Relaxed structures from a DFT study of interstitial Ga in GaN (P63mc)

They can include metastable forms, forms that only their symmetry keeps from distorting, and reference structures, such as a clean host or a free molecule. Many lattices were held, and may come from another functional. Learned potentials proposed many of the starting structures, and made any amorphous part.

A supercell with the defect (79 Ga and 78 N atoms, charge +1), relaxed in r2SCAN:
157
Lattice="11.1438 -2.7574 5.1846 -1.592 -8.2721 10.3692 6.3679 -5.5148 -10.3692" pbc="T T T"
N 7.957 -6.433 -8.462
Ga 6.373 -7.348 -7.797
N 12.755 -7.366 -5.821
N 6.364 -7.348 -5.837
N 9.596 -7.268 -5.824
N 4.803 -4.605 -5.833
Ga 6.357 -9.191 -5.197
Ga 4.764 -6.439 -5.181
Ga 7.894 -6.469 -5.11
Ga 11.303 -6.591 -4.88
N 6.346 -9.179 -3.252
N 9.55 -9.177 -3.26
N 6.367 -3.699 -3.256
N 12.751 -9.202 -3.231
N 15.923 -9.193 -3.236
N 4.765 -6.442 -3.231
N 7.956 -6.435 -3.191
N 3.183 -3.699 -3.226
N 11.165 -6.527 -3.014
Ga 4.76 -10.104 -2.596
Ga 7.948 -10.086 -2.645
Ga 11.142 -10.096 -2.607
Ga 14.338 -10.123 -2.591
Ga 6.344 -7.359 -2.571
Ga 15.918 -7.359 -2.6
Ga 4.772 -4.603 -2.594
Ga 9.523 -7.384 -2.514
Ga 12.794 -7.404 -2.491
Ga 7.917 -4.602 -2.515
N 6.332 -12.877 -0.7
N 7.953 -10.052 -0.713
N 11.138 -10.095 -0.657
N 3.156 -1.866 -0.699
N 4.766 -10.102 -0.644
N 14.325 -10.116 -0.637
N 3.175 -7.357 -0.634
N 9.539 -7.359 -0.587
N 12.765 -7.373 -0.57
N 6.355 -7.348 -0.629
N 4.779 -4.599 -0.643
N 7.948 -4.613 -0.588
N 11.143 -4.598 -0.644
Ga 7.907 -11.898 -0.179
Ga 11.16 -11.935 -0.068
Ga 1.586 -0.923 -0.058
Ga 14.324 -11.954 0.003
Ga 4.76 -11.942 -0.035
Ga 6.36 -9.186 -0.005
Ga 9.544 -9.198 0.009
Ga 12.734 -9.211 0.029
Ga 4.764 -6.435 0.004
Ga 7.947 -6.445 0.036
Ga 11.149 -6.43 0
Ga 14.353 -6.444 0.021
Ga 3.174 -3.697 -0.035
Ga 6.365 -3.68 0.015
N 7.865 -11.835 1.725
N 11.126 -11.96 1.902
N 4.748 -11.936 1.929
N 3.178 -3.703 1.929
N 14.301 -11.957 1.956
N 3.186 -9.192 1.954
N 6.36 -9.173 1.95
N 9.547 -9.199 1.96
N 12.714 -9.22 1.973
N 1.588 -6.428 1.953
N 4.767 -6.432 1.953
N 7.96 -6.442 1.976
N 11.142 -6.44 1.954
N 6.375 -3.691 1.964
N 9.551 -3.676 1.952
Ga 9.482 -12.909 2.096
Ga 6.353 -12.829 2.453
Ga 3.205 -1.868 2.453
Ga 12.705 -12.875 2.6
Ga 4.777 -10.097 2.58
Ga 7.948 -10.104 2.564
Ga 11.117 -10.138 2.603
Ga 14.315 -10.121 2.599
Ga 3.176 -7.353 2.586
Ga 9.555 -7.359 2.592
Ga 12.723 -7.37 2.585
Ga 6.359 -7.342 2.59
Ga 1.585 -4.596 2.58
Ga 4.779 -4.6 2.581
Ga 7.97 -4.601 2.589
Ga 11.138 -4.601 2.577
Ga 6.363 -1.849 2.572
Ga 8.352 -13.56 3.932
N 14.319 -15.628 4.539
N 6.463 -12.866 4.545
N 4.792 -10.115 4.537
N 7.961 -10.083 4.54
N 9.557 -7.355 4.546
N 12.723 -7.371 4.538
N 3.185 -7.35 4.541
N 6.363 -7.329 4.54
N 1.6 -4.57 4.535
N 4.778 -4.575 4.536
N 7.973 -4.602 4.542
N 11.137 -4.602 4.53
N 12.708 -12.869 4.555
N 1.608 -10.124 4.571
N 11.126 -10.139 4.557
Ga 12.753 -14.706 5.197
Ga 4.783 -11.949 5.171
Ga 14.316 -11.949 5.186
Ga 3.191 -9.19 5.18
Ga 6.362 -9.152 5.172
Ga 9.563 -9.176 5.198
Ga 12.724 -9.202 5.185
Ga 1.597 -6.422 5.177
Ga 4.77 -6.42 5.173
Ga 7.969 -6.434 5.178
Ga 11.146 -6.433 5.176
Ga 3.192 -3.668 5.168
Ga 6.395 -3.704 5.184
Ga 9.557 -3.678 5.179
N 9.5 -12.896 5.3
Ga 11.16 -11.942 5.277
Ga 7.903 -11.726 5.486
N 3.191 -9.199 7.13
N 6.375 -9.171 7.118
N 1.587 -6.426 7.127
N 4.774 -6.419 7.124
N 7.965 -6.436 7.129
N 11.145 -6.428 7.132
N 12.729 -14.71 7.153
N 11.196 -11.919 7.23
N 9.55 -9.191 7.152
N 7.887 -11.88 7.352
Ga 9.559 -12.861 7.739
Ga 1.575 -10.124 7.727
Ga 4.8 -10.125 7.729
Ga -0.018 -7.36 7.726
Ga 3.185 -7.35 7.738
Ga 12.756 -12.871 7.812
Ga 11.15 -10.091 7.811
Ga 6.366 -7.338 7.759
Ga 9.555 -7.345 7.772
Ga 7.948 -10.031 7.875
N 4.826 -10.144 9.66
N 3.177 -7.357 9.699
N 6.372 -7.356 9.71
N 9.549 -7.345 9.723
N 7.962 -10.083 9.794
N 11.145 -10.091 9.755
Ga 3.201 -9.264 10.191
Ga 11.139 -11.953 10.345
Ga 7.966 -11.951 10.366
Ga 6.355 -9.185 10.381
Ga 9.556 -9.173 10.39
N 3.232 -9.33 12.096
N 11.135 -11.955 12.295
N 6.354 -9.192 12.331
N 9.539 -9.179 12.328
Ga 7.951 -10.112 12.952
